Relaxed surfaces of InBiO4 (P2/c)

Miller indices refer to the conventional cell with roughly a = 4.9 Å, b = 5.8 Å, c = 5.3 Å, beta = 91.0°. A slab's termination, or an adsorbate's site, needn't be the most stable one. Unless it was free, the lattice is the bulk crystal's, which may come from another functional.

A (102) slab (20 Bi, 20 In and 80 O atoms), relaxed in r2SCAN+rVV10:
120
Lattice="11.2822 0 0 0 11.6322 0 0 0 26.023" pbc="T T F"
Bi 0.199 1.431 7.245
Bi 5.84 4.385 7.245
O 9.736 5.956 7.874
O 4.095 11.492 7.874
O 9.755 0.427 7.984
O 4.502 2.806 8.025
O 10.143 3.01 8.025
O 4.114 5.39 7.984
O 6.427 6.432 8.205
O 3.604 8.248 8.15
O 9.245 9.201 8.15
O 0.785 11.016 8.205
O 6.768 0.742 8.271
O 1.127 5.075 8.271
O 2.167 8.25 8.397
O 7.808 9.199 8.397
In 8.388 1.907 8.579
O 1.584 2.102 8.612
O 7.225 3.714 8.612
In 2.747 3.909 8.579
In 8.317 7.058 8.774
In 2.676 10.391 8.774
Bi 5.031 1.08 9.219
Bi 10.672 4.737 9.219
Bi 4.73 6.87 9.401
Bi 10.371 10.579 9.401
O 3.052 0.471 10.391
O 8.693 5.345 10.391
O 2.986 6.285 10.459
In 1.483 7.749 10.545
In 7.124 9.699 10.545
O 8.627 11.163 10.459
O 8.606 2.411 10.592
O 2.965 3.405 10.592
O 11.114 6.439 10.629
O 8.616 8.112 10.566
O 2.975 9.337 10.566
O 5.473 11.009 10.629
O 11.011 0.587 10.723
In 1.432 1.866 10.716
In 7.073 3.95 10.716
O 5.37 5.229 10.723
O 5.729 8.068 10.766
O 0.088 9.38 10.766
O 5.653 2.251 10.852
O 0.012 3.565 10.852
Bi 9.406 6.754 11.844
Bi 3.765 10.694 11.844
Bi 9.299 1.03 11.894
Bi 3.658 4.786 11.894
O 1.568 8.073 12.687
O 7.209 9.376 12.687
O 1.557 2.277 12.783
O 7.198 3.539 12.783
O 7.45 6.414 12.8
O 1.809 11.034 12.8
O 7.442 0.625 12.876
O 1.801 5.191 12.876
In 5.771 1.945 13.021
In 0.13 3.871 13.021
In 5.833 7.761 13.002
In 0.192 9.687 13.002
O 4.161 6.441 13.147
O 9.802 11.007 13.147
O 4.154 0.598 13.223
O 9.795 5.218 13.223
O 10.046 8.093 13.24
O 4.405 9.355 13.24
O 10.036 2.256 13.336
O 4.395 3.56 13.336
Bi 2.304 6.847 14.129
Bi 7.946 10.602 14.129
Bi 2.198 0.938 14.179
Bi 7.839 4.878 14.179
O 5.95 8.068 15.171
O 0.309 9.381 15.171
O 5.874 2.252 15.257
O 0.233 3.564 15.257
O 0.592 6.403 15.3
In 10.172 7.682 15.307
In 4.53 9.766 15.307
O 6.233 11.045 15.3
O 0.489 0.623 15.394
O 6.13 5.193 15.394
O 2.997 8.227 15.431
O 8.638 9.221 15.431
In 10.121 1.933 15.478
O 2.987 2.296 15.457
O 8.628 3.521 15.457
In 4.48 3.883 15.478
O 8.617 0.469 15.564
O 2.976 5.347 15.564
O 8.551 6.287 15.632
O 2.91 11.161 15.632
Bi 6.873 1.053 16.622
Bi 1.232 4.763 16.622
Bi 6.572 6.896 16.804
Bi 0.931 10.553 16.804
In 3.286 1.241 17.249
In 8.927 4.575 17.249
In 3.216 7.723 17.444
O 10.019 7.918 17.411
O 4.378 9.53 17.411
In 8.857 9.726 17.444
O 9.436 2.433 17.626
O 3.795 3.383 17.626
O 5.177 0.616 17.818
O 10.818 5.2 17.818
O 4.835 6.558 17.752
O 10.477 10.891 17.752
O 8 2.432 17.873
O 2.358 3.384 17.873
O 1.848 6.243 18.039
O 7.102 8.622 17.998
O 1.461 8.826 17.998
O 7.489 11.206 18.039
O 1.867 0.14 18.149
O 7.508 5.676 18.149
Bi 0.122 7.247 18.778
Bi 5.763 10.202 18.778

A (110) slab (6 Bi, 6 In and 24 O atoms), relaxed in r2SCAN+rVV10:
36
Lattice="5.3355 0 0 0.1445 7.5987 0 0 0 24.4893" pbc="T T F"
O 0.43 3.312 7.211
O 2.864 0.329 7.266
O 5.333 0.487 7.835
O 3.204 4.314 7.834
Bi 4.154 2.169 7.882
In 4.209 6.266 7.878
O 0.733 5.8 8.738
In 1.547 0.184 9.125
Bi 1.452 3.925 9.055
O 2.505 2.091 9.203
O 5.092 2.8 9.729
O 3.342 6.657 9.77
O 2.313 4.159 10.942
O 0.422 0.242 10.983
In 4.041 3.056 11.566
Bi 4.159 6.803 11.635
O 3.081 1.149 11.738
O 5.043 4.988 11.711
O 0.437 2.611 12.778
O 2.399 6.45 12.751
Bi 1.321 0.795 12.854
In 1.439 4.543 12.923
O 3.167 3.439 13.548
O 5.058 7.356 13.506
O 2.138 0.942 14.72
O 0.388 4.798 14.76
O 2.975 5.507 15.286
Bi 4.028 3.673 15.434
In 3.933 7.415 15.365
O 4.747 1.798 15.752
In 1.271 1.333 16.611
Bi 1.326 5.43 16.607
O 2.276 3.285 16.655
O 0.147 7.112 16.654
O 2.616 7.27 17.223
O 5.05 4.287 17.279

A (111) slab (8 Bi, 8 In and 32 O atoms), relaxed in r2SCAN+rVV10:
48
Lattice="7.3446 0 0 3.3637 6.8152 0 0 0 27.0549" pbc="T T F"
O 3.689 5.893 7.27
O 4.779 5.111 7.624
O 4.556 0.175 8.441
O 2.363 1.623 8.459
O 6.558 1.74 8.611
Bi 4.312 2.525 8.599
In 6.098 6.263 8.917
Bi 9.848 6.457 9.034
In 8.158 2.842 9.249
O 2.277 4.383 9.578
O 6.699 4.404 10
O 4.384 6.461 9.954
O 4.205 2.569 10.676
O 6.237 0.134 11.186
O 1.159 2.33 11.244
In 2.71 3.839 11.682
O 6.408 6.681 11.671
Bi 0.931 0.395 11.891
Bi 6.416 4.534 12.117
In 4.682 1.156 12.196
O 4.346 5.074 12.284
O 8.408 4.747 12.757
O 6.141 2.641 12.876
O 3.188 2.386 13.188
O 0.792 0.726 13.867
O 5.185 0.47 14.179
O 6.282 5.18 14.298
O 2.999 4.854 14.771
In 6.644 1.956 14.859
Bi 8.273 5.393 14.938
Bi 3.05 2.717 15.164
O 8.281 3.246 15.384
In 4.634 6.088 15.373
O 2.822 0.782 15.811
O 5.088 2.978 15.869
O 7.121 0.543 16.379
O 2.961 3.466 17.101
O 7.99 5.523 17.055
O 5.068 5.544 17.477
In 3.167 0.27 17.805
Bi 4.842 3.47 18.021
In 8.591 3.664 18.138
O 4.768 1.372 18.444
Bi 7.014 0.586 18.456
O 1.618 1.488 18.595
O 6.769 2.936 18.614
O 2.565 4.816 19.431
O 3.655 4.034 19.785

A (11-1) slab (8 Bi, 8 In and 32 O atoms), relaxed in r2SCAN+rVV10:
48
Lattice="7.1316 0 0 -3.2479 6.8711 0 0 0 26.1964" pbc="T T F"
O -0.561 5.056 7.192
O 2.414 4.921 7.396
O 4.599 2.673 7.508
O 0.607 2.258 8.071
In 2.651 2.972 8.17
Bi 0.98 6.113 8.201
O 2.744 0.718 8.299
Bi -1.021 3.527 8.513
In 0.725 0.18 8.702
O 5.756 0.368 9.078
O 4.677 5.034 9.332
O 0.444 4.754 9.681
O 2.77 3.073 10.303
O 5.664 2.885 10.534
O 0.782 0.746 10.764
O 3.783 0.336 11.285
In 5.841 0.894 11.26
Bi 4.241 4.337 11.275
O 2.708 5.628 11.67
Bi 2.302 1.642 11.79
In 0.657 5.064 11.765
O -1.392 5.229 12.321
O 0.815 3.059 12.474
O 3.746 2.889 12.782
O 5.998 1.113 13.414
O 1.797 0.944 13.722
O 0.756 5.645 13.876
Bi 0.311 2.36 14.406
In -1.292 5.809 14.431
O 3.788 5.245 14.527
In 3.903 3.109 14.936
O -1.171 3.666 14.912
Bi 2.255 6.537 14.921
O 1.83 3.256 15.433
O 4.08 1.117 15.663
O -0.158 0.93 15.893
O -1.08 6.12 16.515
O 1.819 5.839 16.864
O 3.988 3.635 17.119
In 1.887 3.822 17.495
Bi 3.633 0.475 17.684
O -0.132 3.284 17.898
In -0.038 1.03 18.026
Bi -1.616 4.76 17.995
O 2.005 1.744 18.125
O 5.145 1.329 18.689
O 4.082 5.952 18.8
O -0.075 5.817 19.004

A (010) slab (4 Bi, 4 In and 16 O atoms), relaxed in r2SCAN+rVV10:
24
Lattice="4.8922 0 0 -0.1576 5.3332 0 0 0 24.8708" pbc="T T F"
O 3.591 2.914 7.095
O 1.065 5.086 7.095
In 2.407 1.333 7.745
Bi -0.118 4 8.375
O 3.743 0.316 8.95
O 1.071 2.35 8.95
O 3.679 3.016 10.043
O 0.977 4.984 10.043
Bi -0.039 1.333 10.554
In 2.328 4 11.384
O 3.581 0.426 11.853
O 1.233 2.241 11.853
O 3.502 3.092 13.018
O 1.154 4.907 13.018
In 2.407 1.333 13.487
Bi -0.118 4 14.317
O 3.757 0.349 14.827
O 1.056 2.317 14.827
O 3.664 2.983 15.921
O 0.992 5.017 15.921
Bi -0.039 1.333 16.496
In 2.328 4 17.126
O 3.67 0.248 17.776
O 1.143 2.419 17.776

A (11-1) slab (12 Bi, 12 In and 48 O atoms), relaxed in r2SCAN+rVV10 with the first 24 atoms held:
72
Lattice="7.1316 0 0 -3.2479 6.8711 0 0 0 32.39" pbc="T T F"
O 6.03 1.117 13.424
O 1.772 0.938 13.709
O 0.767 5.658 13.893
Bi 0.335 2.369 14.41
In -1.289 5.8 14.407
O 3.787 5.275 14.502
O -1.175 3.65 14.791
In 3.901 3.126 14.886
Bi 2.277 6.556 14.883
O 1.845 3.267 15.4
O 4.089 1.117 15.584
O -0.17 0.937 15.87
O -1.101 6.04 16.52
O 1.772 5.861 16.806
O 4.015 3.71 16.99
Bi 3.583 0.421 17.507
In 1.959 3.852 17.504
O -0.097 3.327 17.599
O 2.073 1.702 17.888
In 0.017 1.178 17.983
Bi -1.607 4.608 17.98
O 5.093 1.319 18.497
O 4.089 6.04 18.681
O -0.17 5.86 18.966
O -0.56 5.061 7.186
O 2.413 4.928 7.391
O 4.6 2.677 7.497
O 0.607 2.262 8.057
In 2.652 2.976 8.158
Bi 0.979 6.118 8.2
O 2.742 0.722 8.296
Bi -1.018 3.53 8.503
In 0.719 0.185 8.689
O 5.752 0.373 9.078
O 4.674 5.039 9.316
O 0.441 4.759 9.678
O 2.77 3.078 10.289
O 5.665 2.892 10.525
O 0.777 0.752 10.75
O 3.786 0.341 11.291
In 5.841 0.905 11.267
Bi 4.241 4.345 11.257
O 2.709 5.634 11.669
Bi 2.295 1.646 11.776
In 0.66 5.067 11.766
O -1.392 5.252 12.292
O 0.824 3.062 12.463
O 3.752 2.888 12.753
O 2.108 4.09 19.637
O 5.036 3.915 19.927
O 0.12 1.726 20.098
In 5.2 1.911 20.624
Bi 3.565 5.332 20.614
O 3.151 1.343 20.721
Bi 1.619 2.633 21.133
In 0.019 6.072 21.123
O 2.075 6.636 21.099
O -2.048 6.226 21.64
O 0.195 4.086 21.865
O 3.09 3.9 22.101
O 5.419 2.219 22.712
O 1.186 1.939 23.074
O 0.108 6.604 23.312
In -1.99 6.792 23.701
Bi -0.253 3.447 23.887
O 3.119 6.255 24.094
Bi 4.881 0.859 24.191
In 3.209 4.001 24.232
O -1.878 4.716 24.333
O 1.26 4.3 24.893
O 3.447 2.049 24.999
O -0.712 1.916 25.204

A (111) slab (12 Bi, 12 In and 48 O atoms), relaxed in r2SCAN+rVV10 with the first 24 atoms held:
72
Lattice="7.3446 0 0 3.3637 6.8152 0 0 0 33.1182" pbc="T T F"
O 0.768 0.697 13.762
O 5.204 0.446 14.172
O 6.306 5.164 14.303
In 6.658 1.95 14.809
Bi 8.34 5.363 14.812
O 3.029 4.819 14.867
O 8.296 3.256 15.219
Bi 2.986 2.713 15.275
In 4.668 6.125 15.278
O 5.02 2.912 15.784
O 2.758 0.814 15.914
O 7.194 0.563 16.325
O 8.113 5.661 16.793
O 5.204 5.41 17.204
O 2.942 3.312 17.335
In 3.294 0.098 17.841
Bi 4.976 3.511 17.844
O 7.01 2.967 17.899
Bi 6.967 0.861 18.306
O 4.933 1.405 18.251
In 8.648 4.274 18.309
O 1.656 1.06 18.815
O 10.103 5.777 18.946
O 7.194 5.526 19.357
O 3.653 5.868 7.224
O 4.748 5.098 7.564
O 4.528 0.157 8.381
O 2.337 1.605 8.448
O 6.535 1.722 8.58
Bi 4.283 2.513 8.595
In 6.076 6.242 8.871
Bi 9.809 6.432 8.999
In 8.126 2.841 9.224
O 2.261 4.361 9.557
O 4.356 6.396 9.901
O 6.667 4.395 9.979
O 4.184 2.536 10.671
O 6.203 0.165 11.129
O 1.156 2.307 11.206
O 6.383 6.676 11.646
In 2.707 3.77 11.694
Bi 0.896 0.37 11.807
Bi 6.386 4.54 12.105
In 4.649 1.155 12.222
O 4.313 5.063 12.263
O 8.416 4.782 12.668
O 6.151 2.637 12.832
O 3.197 2.388 13.266
O 4.765 3.836 19.852
O 1.811 3.587 20.286
O 6.89 1.442 20.45
O 3.649 1.161 20.855
In 3.313 5.069 20.897
Bi 1.576 1.683 21.013
Bi 7.066 5.854 21.312
In 5.255 2.454 21.424
O 4.942 6.363 21.472
O 6.806 3.916 21.912
O 9.104 6.059 21.989
O 3.778 3.687 22.447
O 1.295 1.829 23.14
O 6.97 6.642 23.217
O 5.701 1.863 23.561
In 7.18 3.382 23.894
Bi 8.862 6.606 24.12
In 5.249 6.797 24.247
Bi 3.678 3.711 24.524
O 8.772 4.501 24.538
O 5.625 4.618 24.671
O 3.433 6.067 24.737
O 3.213 1.125 25.554
O 4.309 0.356 25.894
